Relaxed surfaces of Mg3HgSe4 (I-42m)

Miller indices refer to the conventional cell with roughly a = 6.0 Å, c = 11.9 Å. A slab's termination, or an adsorbate's site, needn't be the most stable one. Unless it was free, the lattice is the bulk crystal's, which may come from another functional.

A (110) slab (3 Hg, 9 Mg and 12 Se atoms), relaxed in r2SCAN+rVV10 with the first 8 atoms held:
24
Lattice="7.3211 0 0 -2.4391 6.9029 0 0 0 24.9579" pbc="T T F"
Se 6.065 0.889 11.387
Mg 3.661 0 11.457
Mg -1.22 3.451 11.457
Se 1.185 4.34 11.526
Hg 0 0 13.571
Se 2.517 0.894 13.571
Mg 2.441 3.451 13.571
Se 4.878 4.232 13.571
Se 1.243 4.299 6.95
Se 6.184 0.804 7.138
Mg -0.917 3.23 7.658
Mg 1.531 6.692 7.658
Hg 2.325 3.534 9.214
Mg 7.311 0.007 9.277
Se 2.424 0.824 9.365
Se 4.913 4.343 9.365
Se 1.173 4.349 15.592
Mg 3.617 0.002 15.749
Se 6.015 0.924 15.729
Mg 6.085 3.492 15.749
Hg 2.833 3.174 17.287
Mg -2.185 6.723 17.347
Se 2.51 0.71 17.935
Se 5.049 4.3 17.935

A (102) slab (5 Hg, 15 Mg and 20 Se atoms), relaxed in r2SCAN+rVV10:
40
Lattice="5.9785 0 0 0 16.908 0 0 0 22.9064" pbc="T T F"
Se 4.431 4.235 6.938
Se 4.576 0.096 7.072
Se 4.548 12.597 7.087
Se 4.507 8.446 7.157
Mg 3.256 2.139 7.649
Mg 3.273 6.344 7.63
Mg 3.27 10.536 7.702
Hg 3.405 14.809 7.732
Hg 5.686 4.252 9.24
Mg 5.907 0.027 9.25
Se 1.406 2.119 9.35
Se 1.428 6.352 9.346
Mg 5.887 8.421 9.291
Se 1.338 10.56 9.311
Mg 5.879 12.684 9.259
Se 1.339 14.799 9.394
Se 4.349 0.014 11.341
Se 4.468 12.774 11.439
Mg 2.868 14.807 11.442
Mg 2.858 2.112 11.453
Mg 2.868 6.325 11.465
Se 4.468 8.358 11.467
Hg 2.956 10.566 11.453
Se 4.349 4.211 11.565
Se 1.339 6.334 13.512
Se 1.406 2.105 13.557
Mg 5.879 8.449 13.648
Se 1.338 10.572 13.595
Mg 5.887 12.711 13.616
Se 1.428 14.781 13.561
Mg 5.907 4.198 13.656
Hg 5.686 16.88 13.666
Hg 3.405 6.323 15.175
Mg 3.27 10.596 15.205
Mg 3.256 2.086 15.258
Mg 3.273 14.788 15.277
Se 4.507 12.686 15.75
Se 4.576 4.129 15.834
Se 4.548 8.536 15.819
Se 4.431 16.898 15.968

A (001) slab (3 Hg, 9 Mg and 12 Se atoms), relaxed in r2SCAN+rVV10 with the first 14 atoms held:
24
Lattice="5.9785 0 0 0 5.9785 0 0 0 32.2518" pbc="T T F"
Se 1.544 1.544 11.598
Se 4.435 4.435 11.598
Hg 0 0 13.137
Mg 2.989 2.989 13.137
Se 4.435 1.544 14.676
Se 1.544 4.435 14.676
Mg 2.989 0 16.126
Mg 0 2.989 16.126
Se 1.446 1.446 17.576
Se 4.533 4.533 17.576
Mg 0 0 19.115
Hg 2.989 2.989 19.115
Se 4.533 1.446 20.653
Se 1.446 4.533 20.653
Mg 0 0 8.332
Se 4.31 1.668 8.659
Se 1.668 4.31 8.659
Mg 2.989 0 10.142
Mg 0 2.989 10.142
Mg 2.989 0 22.121
Mg 0 2.989 22.121
Se 1.724 1.724 23.618
Se 4.255 4.255 23.618
Hg 0 0 23.809

A (103) slab (8 Hg, 24 Mg and 32 Se atoms), relaxed in r2SCAN+rVV10 with the first 22 atoms held:
64
Lattice="11.184 0 0 3.1958 11.5219 0 0 0 27.5832" pbc="T T F"
Se 2.32 3.959 11.709
Se 3.918 9.72 11.709
Hg 4.792 4.875 12.134
Hg 6.39 10.636 12.134
Se 6.44 2.816 12.558
Se 8.038 8.577 12.558
Mg 8.787 3.767 12.963
Mg 10.384 9.528 12.963
Se 10.413 1.816 13.313
Se 12.011 7.577 13.313
Mg 1.597 2.659 13.792
Mg 3.195 8.42 13.792
Se 3.192 0.717 14.27
Se 4.79 6.478 14.27
Mg 5.591 1.551 14.621
Mg 7.189 7.312 14.621
Se 8.71 5.288 15.025
Se 10.308 11.049 15.025
Hg 9.585 0.444 15.449
Hg 11.183 6.205 15.449
Se 1.646 4.146 15.874
Se 3.244 9.907 15.874
Se 3.023 3.157 7.371
Se 4.886 9.902 7.692
Se 6.989 2.399 8.217
Mg 2.063 0.871 8.292
Se 8.799 8 8.278
Mg 5.072 4.024 8.487
Mg 7.201 9.868 8.562
Se 12.924 6.914 9.118
Mg 1.557 3.87 9.23
Se 11.09 1.864 9.273
Hg 8.867 3.528 9.371
Hg 11.011 8.708 9.367
Mg 3.964 8.305 9.493
Se 5.536 6.169 9.881
Se 4.061 0.433 10.012
Mg 6.427 1.23 10.448
Mg 7.913 7.03 10.463
Se 11.29 10.835 10.922
Se 9.664 5.25 11.068
Mg 10.51 0.304 11.222
Mg 12.162 6.067 11.38
Mg 3.896 5.239 16.201
Mg 5.521 11.001 16.363
Se 5.619 3.274 16.534
Se 7.069 8.885 16.651
Mg 9.506 9.576 17.1
Mg 8.012 3.995 17.158
Se 9.439 1.948 17.616
Se 11.235 7.731 17.688
Mg 2.524 8.699 18.092
Hg 5.304 1.353 18.175
Se 2.565 1.163 18.289
Hg 6.28 6.918 18.27
Mg 2.197 3.741 18.369
Se 3.707 6.366 18.468
Mg 8.544 0.04 19.04
Mg 10.413 5.737 19.122
Mg 11.41 1.403 19.297
Se 7.944 5.295 19.335
Se 9.378 10.864 19.345
Se 13.79 10.526 19.912
Se 11.713 3.884 20.184
